Relaxed structures from a DFT study of self-trapped holes (a peroxide at charge +2) in amorphous InGaZnO4 (cooled at 3 K/ps)

They can include metastable forms and reference structures, such as a clean host or a free molecule. Learned potentials proposed many of the starting structures, and made any amorphous part.

A periodic cell (24 Ga, 24 In, 96 O and 24 Zn atoms, charge +2), relaxed in r2SCAN:
168
Lattice="12.7568 0 0 0 12.7568 0 0 0 12.7568" pbc="T T T"
Zn 2.558 10.699 0.03
O 12.457 8.212 0.094
O 9.592 1.136 0.201
O 4.896 3.946 0.341
O 5.01 7.33 0.285
O 2.582 8.55 0.35
O 4.819 10.353 0.316
Ga 8.569 9.015 0.424
O 9.869 10.463 0.397
O 9.54 7.439 0.643
O 5.188 0.796 0.706
O 1.659 5.381 0.677
Zn 12.529 4.7 0.95
Ga 4.307 8.778 1.128
In 11.903 10.105 1.11
Zn 5.238 5.656 1.168
In 6.259 11.707 1.225
O 11.793 2.946 1.296
Ga 8.386 4.375 1.262
Zn 5.738 2.574 1.429
O 2.561 2.35 1.452
In 1.16 7.382 1.515
Zn 12.507 0.976 1.585
O 7.112 5.611 1.689
O 2.473 11.787 1.691
O 7.61 2.787 1.922
O 7.699 9.668 1.935
Zn 8.911 1.27 1.971
Zn 2.611 4.253 2.02
O 12.212 6.157 2.212
O 11.506 12.021 2.177
O 7.897 12.439 2.386
In 3.611 0.778 2.463
O 9.732 4.787 2.453
O 0.584 9.255 2.544
In 9.368 10.952 2.6
In 10.26 6.898 2.657
O 10.667 9.2 2.763
O 4.189 5.307 2.874
O 3.815 9.009 2.898
O 5.103 12.102 2.996
O 4.921 2.395 3.215
In 11.075 3.283 3.262
O 2.069 6.857 3.346
In 1.956 10.633 3.301
O 12.577 1.392 3.507
Ga 7.099 6.098 3.466
O 1.438 3.89 3.584
O 9.581 1.938 3.734
Ga 3.915 7.165 3.681
O 5.815 7.405 3.67
O 8.531 7.21 3.78
Zn 7.368 8.808 3.831
Zn 7.734 2.828 3.938
Zn 4.827 10.384 3.889
Ga 12.056 9.253 4.02
Zn 6.741 12.45 4.047
Ga 4.806 3.99 4.052
Ga 11.752 12.444 4.087
In 0.509 5.69 4.234
O 2.586 0.918 4.398
Ga 1.27 2.256 4.401
O 6.653 4.463 4.377
O 12.018 7.389 4.536
O 6.625 10.492 4.514
O 0.164 10.975 4.498
O 9.952 11.73 4.462
O 11.658 4.44 4.836
O 7.36 1.222 5.012
O 3.195 10.729 5.005
O 3.807 4.164 5.606
O 3.706 7.278 5.552
In 9.386 0.816 5.665
O 11.218 9.446 5.737
O 11.456 0.53 5.8
O 8.254 9.123 6.125
O 0.92 2.474 6.225
Zn 10.348 4.75 6.159
Ga 11.225 7.647 6.174
Zn 9.654 10.561 6.205
In 3.033 12.571 6.186
O 8.809 3.453 6.271
Ga 3.033 5.707 6.263
Zn 7.066 4.4 6.387
O 9.776 6.574 6.37
O 1.204 5.651 6.474
O 5.244 12.257 6.477
Zn 6.29 1.179 6.578
O 1.24 9.012 6.562
In 3.405 9.32 6.574
In 6.702 10.495 6.663
O 6.915 6.252 6.759
O 8.296 11.986 6.759
Ga 8.262 7.471 6.917
In 12.645 10.621 6.914
Ga 12.748 1.05 6.976
O 1.083 12.315 6.95
Zn 3.901 2.867 7.098
Zn 5.312 7.128 7.105
O 5.33 9.01 7.052
O 5.9 3.03 7.18
Zn 0.664 3.913 7.514
O 1.892 8.547 7.848
O 10.826 11.061 7.817
O 3.474 1.123 7.902
O 3.782 6.168 7.922
O 11.837 7.604 7.883
O 9.847 1.316 7.971
Ga 9.368 3.107 8.023
O 3.279 11.003 8.029
O 10.879 4.157 8.062
O 2.591 3.655 8.396
In 0.889 6.806 8.355
O 6.597 0.935 8.598
In 4.923 12.292 8.623
O 12.661 1.646 8.711
O 8.516 7.871 8.708
In 8.35 12.434 8.804
O 6.739 10.85 8.94
Ga 6.451 2.734 9.04
Zn 10.344 7.522 9.064
O 8.085 3.591 9.247
Ga 3.705 4.9 9.223
O 0.366 4.98 9.227
O 0.283 10.348 9.223
Ga 2.058 11.005 9.391
In 2.067 1.859 9.523
Ga 10.964 1.269 9.6
Ga 11.096 10.621 9.578
O 5.123 3.861 9.661
Zn 8.079 9.391 9.695
Ga 11.417 4.54 9.892
O 9.28 10.876 10.052
O 10.122 5.934 10.25
O 1.692 12.624 10.198
O 9.088 0.849 10.378
O 1.398 7.284 10.421
O 5.171 8.514 10.447
O 11.141 8.813 10.455
O 10.966 2.866 10.57
O 11.434 12.381 10.565
Zn 8.464 4.988 10.657
O 4.794 12.159 10.671
O 3.466 5.655 10.873
O 2.528 9.932 10.861
In 0.476 9.079 11.027
In 5.866 10.388 11.119
O 3.466 1.794 11.249
O 6.375 2.274 11.181
O 1.309 3.139 11.158
In 3.383 7.834 11.158
In 1.4 5.202 11.294
O 6.754 5.501 11.307
Ga 5.568 4.092 11.442
Ga 0.325 12.434 11.411
Zn 6.362 7.333 11.506
Ga 5.038 0.957 11.634
Zn 8.272 2.11 11.617
O 7.6 8.867 11.616
O 12.059 5.252 11.826
In 10.941 7.046 11.939
In 9.299 12.068 11.871
O 7.222 11.719 12.134
O 8.945 3.878 12.325
O 0.416 10.827 12.336
Ga 2.097 2.12 12.475
Zn 10.71 2.782 12.472
O 0.649 0.918 12.682

A periodic cell (24 Ga, 24 In, 96 O and 24 Zn atoms, charge +2), relaxed in HSE06:
168
Lattice="12.7568 0 0 0 12.7568 0 0 0 12.7568" pbc="T T T"
O 12.465 8.221 0.092
Zn 2.542 10.691 0.052
O 9.583 1.124 0.194
O 4.923 3.95 0.323
O 5.018 7.33 0.305
O 2.589 8.546 0.349
O 4.832 10.355 0.331
Ga 8.582 9.027 0.411
O 9.88 10.469 0.388
O 9.557 7.452 0.613
O 5.189 0.801 0.695
O 1.641 5.389 0.68
Zn 12.506 4.72 0.958
Ga 4.311 8.779 1.126
In 11.907 10.102 1.111
Zn 5.237 5.652 1.176
In 6.249 11.736 1.217
O 11.778 2.954 1.308
Ga 8.379 4.355 1.259
O 2.577 2.348 1.447
Zn 5.726 2.576 1.435
In 1.158 7.387 1.516
Zn 12.493 0.98 1.588
O 7.114 5.59 1.691
O 2.485 11.786 1.718
O 7.605 2.778 1.934
O 7.743 9.652 1.944
Zn 8.897 1.261 1.968
Zn 2.59 4.256 2.029
O 12.197 6.183 2.22
O 11.499 12.01 2.177
O 9.738 4.785 2.421
O 7.903 12.414 2.376
In 3.609 0.785 2.482
O 0.595 9.263 2.537
In 10.235 6.896 2.613
In 9.385 10.943 2.59
O 10.683 9.191 2.756
O 4.186 5.301 2.877
O 3.827 9.001 2.895
O 5.111 12.118 2.989
O 4.91 2.403 3.218
In 11.057 3.289 3.264
O 2.072 6.839 3.328
In 1.942 10.642 3.312
O 12.579 1.38 3.51
Ga 7.1 6.086 3.461
O 1.425 3.888 3.594
O 9.585 1.935 3.734
Ga 3.913 7.167 3.681
O 5.816 7.386 3.664
O 8.534 7.193 3.758
Zn 7.351 8.795 3.803
Zn 4.811 10.404 3.882
Zn 7.736 2.818 3.952
Ga 12.066 9.246 4.015
Zn 6.763 12.424 4.042
Ga 4.804 3.994 4.056
Ga 11.75 12.438 4.085
In 0.507 5.692 4.228
O 2.591 0.928 4.411
Ga 1.26 2.252 4.404
O 6.649 4.46 4.379
O 6.608 10.477 4.52
O 0.16 10.972 4.485
O 9.949 11.723 4.451
O 12.088 7.409 4.57
O 11.643 4.459 4.813
O 7.374 1.201 5.019
O 3.183 10.732 5.007
O 3.699 7.29 5.547
O 3.811 4.174 5.609
In 9.388 0.785 5.656
O 11.229 9.45 5.731
O 11.447 0.525 5.796
O 8.247 9.127 6.134
O 0.899 2.472 6.221
Zn 10.349 4.76 6.165
Ga 11.249 7.658 6.175
Zn 9.655 10.546 6.208
In 3.024 12.572 6.193
O 8.8 3.478 6.275
Ga 3.045 5.721 6.267
Zn 7.056 4.414 6.394
O 9.794 6.596 6.355
O 1.222 5.653 6.49
O 5.235 12.25 6.487
Zn 6.297 1.165 6.581
O 1.248 9.023 6.587
In 3.402 9.332 6.576
In 6.701 10.49 6.661
O 6.926 6.268 6.778
O 8.298 11.979 6.768
Ga 8.281 7.476 6.918
In 12.647 10.618 6.916
O 1.071 12.312 6.926
Ga 12.739 1.047 6.972
Zn 3.902 2.869 7.104
Zn 5.325 7.146 7.129
O 5.316 9.026 7.06
O 5.898 3.022 7.181
Zn 0.71 3.921 7.511
O 1.891 8.532 7.825
O 10.838 11.043 7.815
O 3.466 1.115 7.899
O 3.813 6.149 7.918
O 11.843 7.598 7.885
O 9.842 1.318 7.969
Ga 9.358 3.103 8.013
O 3.269 11.006 8.037
O 10.858 4.159 8.066
O 2.6 3.645 8.413
In 0.881 6.809 8.367
O 6.59 0.93 8.598
In 4.921 12.284 8.618
O 12.662 1.633 8.708
O 8.537 7.889 8.7
In 8.337 12.43 8.805
O 6.74 10.85 8.939
Ga 6.443 2.73 9.033
Zn 10.354 7.522 9.071
O 8.079 3.576 9.246
Ga 3.708 4.901 9.232
O 0.364 4.984 9.23
O 0.285 10.352 9.23
Ga 2.054 11.008 9.401
In 2.065 1.854 9.53
Ga 10.962 1.27 9.592
Ga 11.098 10.63 9.578
O 5.122 3.859 9.672
Zn 8.078 9.396 9.699
Ga 11.415 4.532 9.878
O 9.285 10.884 10.048
O 1.68 12.627 10.198
O 10.138 5.934 10.257
O 9.089 0.832 10.369
O 1.376 7.3 10.423
O 5.147 8.532 10.48
O 11.148 8.821 10.46
O 10.97 2.863 10.569
Zn 8.474 4.986 10.647
O 11.438 12.384 10.559
O 4.819 12.161 10.661
O 3.426 5.685 10.853
O 2.512 9.936 10.869
In 0.47 9.093 11.028
In 5.862 10.391 11.135
O 3.449 1.763 11.249
O 6.372 2.265 11.172
O 1.332 3.146 11.161
In 3.357 7.848 11.152
In 1.389 5.204 11.301
O 6.762 5.514 11.282
Ga 5.614 4.087 11.438
Ga 0.319 12.437 11.413
Zn 6.346 7.342 11.525
Ga 5.031 0.959 11.627
Zn 8.274 2.1 11.594
O 7.595 8.876 11.618
O 12.061 5.261 11.831
In 10.963 7.054 11.928
In 9.292 12.064 11.866
O 7.228 11.701 12.147
O 8.928 3.862 12.321
O 0.411 10.833 12.342
Ga 2.095 2.114 12.478
Zn 10.7 2.775 12.474
O 0.644 0.919 12.683

A periodic cell (24 Ga, 24 In, 96 O and 24 Zn atoms, charge +1, net moment 1 μB), relaxed in HSE06:
168
Lattice="12.7568 0 0 0 12.7568 0 0 0 12.7568" pbc="T T T"
Zn 2.523 10.676 0.121
O 9.611 1.126 0.206
O 12.395 8.271 0.151
O 4.917 3.941 0.35
O 2.509 8.654 0.426
Ga 8.585 9.043 0.401
O 4.806 10.378 0.368
O 9.877 10.489 0.403
O 5.184 7.371 0.514
O 1.644 5.414 0.639
O 9.54 7.462 0.633
O 5.17 0.751 0.74
Zn 12.536 4.74 0.948
Ga 4.234 8.765 1.094
Zn 5.239 5.634 1.225
In 11.889 10.144 1.162
O 11.77 2.986 1.325
Ga 8.389 4.337 1.3
In 6.246 11.691 1.286
Zn 5.738 2.538 1.422
O 2.571 2.357 1.48
In 1.153 7.412 1.488
Zn 12.502 1.024 1.628
O 7.111 5.531 1.765
O 2.431 11.797 1.788
O 7.62 2.742 1.937
O 7.712 9.699 1.909
Zn 8.938 1.251 1.988
Zn 2.542 4.288 2.032
O 12.185 6.202 2.224
O 11.445 12.049 2.231
O 7.905 12.43 2.426
In 3.598 0.752 2.513
O 9.736 4.79 2.464
In 10.224 6.902 2.632
O 0.556 9.278 2.576
In 9.366 10.955 2.634
O 10.646 9.228 2.786
O 4.155 5.25 2.888
O 3.817 9.002 2.926
O 5.09 12.057 3.058
O 4.971 2.315 3.21
In 11.091 3.326 3.292
O 2.052 6.829 3.285
In 1.985 10.556 3.356
O 12.595 1.391 3.543
O 1.309 3.895 3.549
Ga 7.093 6.056 3.528
Zn 7.247 8.768 3.642
Ga 3.885 7.152 3.665
O 8.503 7.224 3.745
O 5.794 7.347 3.687
O 9.598 1.963 3.756
Zn 7.703 2.788 3.951
Ga 4.78 3.91 4.021
Ga 12.044 9.271 4.035
Zn 4.791 10.348 4.037
Zn 6.744 12.401 4.082
Ga 11.759 12.468 4.126
In 0.509 5.735 4.257
Ga 1.282 2.29 4.446
O 6.608 4.412 4.404
O 2.601 0.953 4.458
O 6.654 10.435 4.526
O 0.12 10.974 4.526
O 9.935 11.733 4.521
O 12.039 7.449 4.58
O 11.621 4.517 4.845
O 7.383 1.175 5.06
O 3.133 10.672 5.095
O 3.638 3.937 5.459
O 3.671 7.146 5.507
In 9.401 0.887 5.697
O 11.089 9.458 5.736
O 11.441 0.58 5.814
Zn 10.319 4.755 6.197
Ga 3.097 5.554 6.218
Ga 11.221 7.659 6.198
Zn 9.68 10.609 6.25
In 3.013 12.519 6.208
O 0.87 2.519 6.253
O 8.76 3.463 6.304
O 9.774 6.596 6.337
O 8.299 9.21 6.313
Zn 6.998 4.436 6.424
O 1.274 5.673 6.446
O 5.251 12.246 6.495
Zn 6.246 1.189 6.583
O 6.97 6.328 6.586
O 1.1 8.884 6.606
In 6.632 10.456 6.674
O 5.178 9.045 6.833
In 3.133 9.168 6.765
O 8.37 11.933 6.773
Zn 5.297 7.162 6.85
In 12.737 10.549 6.877
O 1.057 12.323 6.949
Ga 12.744 1.07 6.998
Ga 8.298 7.486 6.957
Zn 3.856 2.833 7.075
O 5.867 3.015 7.193
Zn 0.72 4.028 7.527
O 4.342 5.591 7.582
O 10.917 11.065 7.777
O 3.465 1.085 7.919
O 11.773 7.598 7.913
O 9.779 1.327 7.983
Ga 9.303 3.122 8.057
O 10.792 4.176 8.092
O 3.223 10.993 8.088
In 0.959 7.127 8.201
O 2.577 3.634 8.401
O 2.891 7.796 8.354
O 6.578 0.926 8.604
In 4.9 12.262 8.632
O 12.621 1.629 8.734
O 8.497 7.832 8.757
In 8.301 12.442 8.831
O 6.719 10.852 8.893
Ga 6.399 2.724 9.041
Ga 3.776 4.888 9.135
Zn 10.333 7.535 9.137
O 0.34 5.131 9.159
O 0.278 10.333 9.249
O 8.016 3.594 9.275
Ga 1.997 11.094 9.431
Ga 10.941 1.294 9.608
In 2.07 1.905 9.562
Ga 11.095 10.623 9.569
Zn 8.026 9.38 9.703
O 5.034 3.72 9.767
Ga 11.444 4.586 9.86
O 9.263 10.89 10
O 1.619 12.693 10.222
O 10.117 5.942 10.297
O 9.08 0.847 10.388
In 3.281 7.985 10.383
O 1.19 7.367 10.454
O 5.202 8.581 10.524
O 11.108 8.871 10.493
O 10.967 2.902 10.566
O 3.393 5.817 10.636
O 11.408 12.38 10.572
Zn 8.453 5.01 10.684
O 4.841 12.162 10.674
O 2.486 9.992 10.861
In 0.444 9.146 11.125
O 1.378 3.229 11.167
In 1.393 5.318 11.214
In 5.859 10.407 11.224
O 3.421 1.717 11.303
O 6.382 2.228 11.261
O 6.718 5.515 11.284
Ga 5.63 4.05 11.475
Ga 0.278 12.49 11.454
Zn 6.26 7.343 11.62
O 7.591 8.882 11.626
Ga 5.016 0.939 11.675
Zn 8.276 2.091 11.66
O 12.063 5.275 11.833
In 9.301 12.063 11.865
In 10.963 7.056 11.956
O 7.239 11.711 12.198
O 8.922 3.872 12.348
O 0.39 10.897 12.394
Ga 2.082 2.175 12.505
Zn 10.716 2.812 12.473
O 0.592 1.003 12.693
